Relaxed point defects in Ag2CdSiTe4 (I-42m)

Each is one defect in a periodic cell, named by the atoms that it adds and removes. Nearby atoms may have rearranged, and its site needn't be the most stable one. Unless it was free, the lattice is the bulk crystal's, which may come from another functional.

Cd in place of one Ag atom (Ag31Cd17Si16Te64, charge +1), relaxed in r2SCAN:
128
Lattice="12.6115 12.6115 0 -12.6115 12.6115 0 0 12.6115 12.6983" pbc="T T T"
Si 3.151 9.463 0.001
Cd -0.006 12.616 0.003
Cd 6.293 12.609 -0.001
Cd -6.296 18.913 0.001
Cd 0.002 18.905 0.003
Si -3.152 22.063 0.002
Te 1.748 4.637 1.505
Te -1.72 8.048 1.545
Te 4.591 8.024 1.533
Te -4.585 10.889 1.545
Te 1.723 10.895 1.538
Te 8.027 10.892 1.535
Te -8.015 14.328 1.541
Te -1.722 14.331 1.541
Te 4.581 14.327 1.536
Te 10.872 14.271 1.504
Te -4.58 17.195 1.537
Te 1.719 17.186 1.541
Te 8.017 17.189 1.543
Te -1.722 20.627 1.538
Te 4.585 20.629 1.545
Te 1.722 23.472 1.543
Ag -3.173 6.331 3.139
Ag -9.437 12.594 3.137
Cd 0.001 3.156 3.171
Ag -6.306 9.465 3.176
Ag 0.003 9.491 3.176
Ag 6.309 9.469 3.174
Ag -3.147 12.62 3.173
Ag 3.152 12.624 3.175
Ag -6.286 15.769 3.172
Ag -0.003 15.771 3.174
Ag 6.284 15.777 3.174
Ag -3.144 18.917 3.175
Ag 3.147 18.917 3.171
Ag -9.429 18.952 3.204
Ag -0.004 22.057 3.177
Ag -3.169 25.209 3.208
Te 1.432 7.744 4.8
Te -1.433 11.181 4.814
Te 4.871 11.176 4.804
Te -4.87 14.035 4.805
Te 1.427 14.038 4.802
Te 7.712 14.038 4.8
Te -7.712 17.484 4.801
Te -1.428 17.479 4.809
Te 4.867 17.484 4.81
Te 11.125 17.503 4.842
Te -4.87 20.343 4.799
Te 1.433 20.338 4.807
Te 7.742 20.346 4.809
Te -1.433 23.774 4.806
Te 4.87 23.784 4.811
Te 1.485 26.623 4.835
Cd -3.152 9.465 6.343
Si -6.303 12.61 6.343
Si 0.003 12.612 6.349
Cd -3.149 15.763 6.339
Cd 3.143 15.759 6.339
Si -0.004 18.915 6.347
Si 6.3 18.918 6.343
Cd 3.148 22.06 6.341
Si 6.295 12.602 6.353
Cd -9.395 15.798 6.377
Si -12.571 18.925 6.358
Si -6.294 18.925 6.352
Cd -9.447 22.08 6.356
Cd -3.167 22.056 6.353
Si -0.042 25.214 6.358
Cd -3.219 28.333 6.38
Te 1.429 11.17 7.89
Te -1.436 14.038 7.884
Te 4.87 14.044 7.887
Te -4.869 17.478 7.886
Te 1.435 17.483 7.883
Te 7.733 17.493 7.896
Te -7.738 20.346 7.889
Te 4.876 20.35 7.888
Te 11.182 20.327 7.877
Te -1.427 20.354 7.887
Te -4.87 23.789 7.887
Te 1.428 23.807 7.874
Te 7.735 23.787 7.886
Te 4.878 26.642 7.898
Te -1.44 26.665 7.895
Te 1.441 30.078 7.892
Ag -3.155 12.619 9.518
Ag 3.155 12.611 9.519
Ag -6.295 15.766 9.525
Ag 0.005 15.767 9.502
Ag 6.3 15.777 9.524
Ag -9.447 18.921 9.53
Ag -3.153 18.934 9.512
Ag 3.154 18.925 9.513
Ag 9.46 18.926 9.531
Ag -12.608 22.063 9.521
Ag -6.299 22.077 9.524
Ag 0.009 22.081 9.52
Ag 6.309 22.079 9.523
Ag -3.162 25.232 9.531
Ag 3.15 25.231 9.53
Ag 0.004 28.381 9.535
Te -1.708 17.196 11.144
Te 1.731 20.636 11.149
Te 10.882 23.487 11.142
Te 1.709 14.322 11.15
Te 4.566 17.191 11.166
Te -4.582 20.629 11.16
Te 8.025 20.636 11.157
Te -8.026 23.497 11.156
Te -1.718 23.501 11.155
Te 4.583 23.495 11.151
Te -4.594 26.945 11.159
Te 1.72 26.937 11.163
Te 8.044 26.94 11.17
Te -1.722 29.803 11.157
Te 4.592 29.795 11.156
Te 1.723 33.236 11.161
Si -3.16 15.799 12.683
Cd -6.317 18.924 12.689
Cd -0.044 18.975 12.658
Si -9.448 22.055 12.692
Si -3.16 22.08 12.692
Cd -12.572 25.153 12.655
Cd -6.295 25.207 12.689
Si -9.448 28.336 12.684
Si -3.152 28.372 12.697
Si 3.151 28.376 12.697

Ag in place of one Cd atom (Ag33Cd15Si16Te64, charge -1), relaxed in r2SCAN:
128
Lattice="12.6115 12.6115 0 -12.6115 12.6115 0 0 12.6115 12.6983" pbc="T T T"
Si -3.156 9.457 0.003
Si 3.152 9.456 -0.001
Cd -0.004 12.609 0
Cd 6.33 12.608 0.003
Ag 12.604 12.61 0.002
Si -3.16 15.764 -0.001
Si 3.153 15.767 0.005
Si 9.471 15.751 0.038
Cd -0.005 18.941 -0.001
Cd 6.307 18.914 0.009
Si 3.138 22.08 0.041
Te 1.73 4.576 1.537
Te -1.718 8.02 1.535
Te 4.582 8.026 1.541
Te -4.591 10.89 1.538
Te 1.719 10.889 1.541
Te 8.035 10.88 1.535
Te -8.039 14.333 1.536
Te -1.723 14.33 1.54
Te 4.589 14.33 1.539
Te 10.92 14.309 1.496
Te -4.589 17.19 1.543
Te 1.715 17.198 1.539
Te 8.018 17.207 1.542
Te -1.733 20.642 1.533
Te 4.599 20.622 1.542
Te 1.695 23.523 1.498
Ag -0.029 3.153 3.144
Ag 9.482 12.646 3.138
Ag 0.021 22.094 3.143
Ag 3.133 25.199 3.146
Ag -3.148 6.31 3.176
Ag 3.151 6.307 3.172
Ag -6.31 9.465 3.178
Ag -0.003 9.464 3.179
Ag 6.312 9.471 3.168
Ag -3.156 12.618 3.178
Ag 3.159 12.619 3.178
Ag -6.318 15.765 3.169
Ag -0.003 15.776 3.18
Ag 6.316 15.771 3.177
Ag -3.151 18.93 3.167
Ag 3.156 18.927 3.177
Te 1.435 7.734 4.814
Te -1.435 11.176 4.82
Te 4.878 11.173 4.816
Te -4.878 14.045 4.813
Te 1.432 14.041 4.816
Te 7.746 14.027 4.799
Te -7.739 17.481 4.812
Te -1.438 17.487 4.815
Te 4.875 17.477 4.817
Te 11.189 17.478 4.807
Te -4.877 20.345 4.807
Te 7.743 20.348 4.816
Te 1.421 20.35 4.799
Te -1.433 23.788 4.797
Te 4.868 23.797 4.806
Te 1.425 26.649 4.791
Cd 9.455 15.764 6.332
Si 0.005 18.917 6.35
Cd -3.15 22.076 6.34
Cd 3.149 22.068 6.334
Si -0.004 25.224 6.337
Cd 3.139 28.367 6.336
Cd 3.144 9.468 6.36
Si -0.001 12.613 6.364
Si 6.305 12.62 6.352
Cd -3.147 15.756 6.36
Cd 3.154 15.762 6.365
Si -6.308 18.918 6.35
Si 6.305 18.918 6.351
Si 12.603 18.92 6.353
Cd 9.458 22.069 6.368
Si 6.303 25.219 6.351
Te 1.431 11.182 7.907
Te -1.431 14.04 7.907
Te 4.865 14.031 7.903
Te -4.873 17.485 7.89
Te 1.423 17.476 7.896
Te 7.739 17.479 7.885
Te -7.738 20.348 7.892
Te -1.438 20.343 7.887
Te 4.868 20.349 7.886
Te 11.19 20.355 7.904
Te -4.879 23.784 7.887
Te 1.431 23.788 7.882
Te 7.742 23.802 7.898
Te -1.437 26.654 7.884
Te 4.872 26.658 7.887
Te 1.435 30.098 7.887
Ag -6.298 15.772 9.527
Ag 6.303 15.771 9.524
Ag -9.462 18.933 9.532
Ag -3.145 18.914 9.536
Ag 3.151 18.918 9.525
Ag 9.456 18.928 9.523
Ag -6.311 22.08 9.535
Ag 0.002 22.073 9.522
Ag 6.312 22.076 9.522
Ag -3.159 25.231 9.522
Ag 3.153 25.232 9.525
Ag -0.001 28.387 9.523
Ag 3.134 12.651 9.564
Ag 0.037 15.753 9.554
Ag 12.593 22.099 9.562
Ag 9.47 25.213 9.562
Te 1.69 14.304 11.211
Te -1.728 17.178 11.161
Te 4.593 17.2 11.159
Te -4.582 20.634 11.159
Te 1.717 20.628 11.165
Te 8.011 20.621 11.16
Te -8.04 23.486 11.163
Te -1.722 23.497 11.157
Te 4.588 23.5 11.161
Te 10.909 23.525 11.199
Te -4.593 26.935 11.165
Te 1.719 26.942 11.163
Te 8.028 26.953 11.169
Te -1.724 29.806 11.161
Te 4.582 29.802 11.157
Te 1.728 33.253 11.169
Si 3.137 15.749 12.665
Cd -0.004 18.883 12.696
Cd 6.3 18.913 12.687
Si 9.469 22.083 12.659
Cd -6.341 25.218 12.697
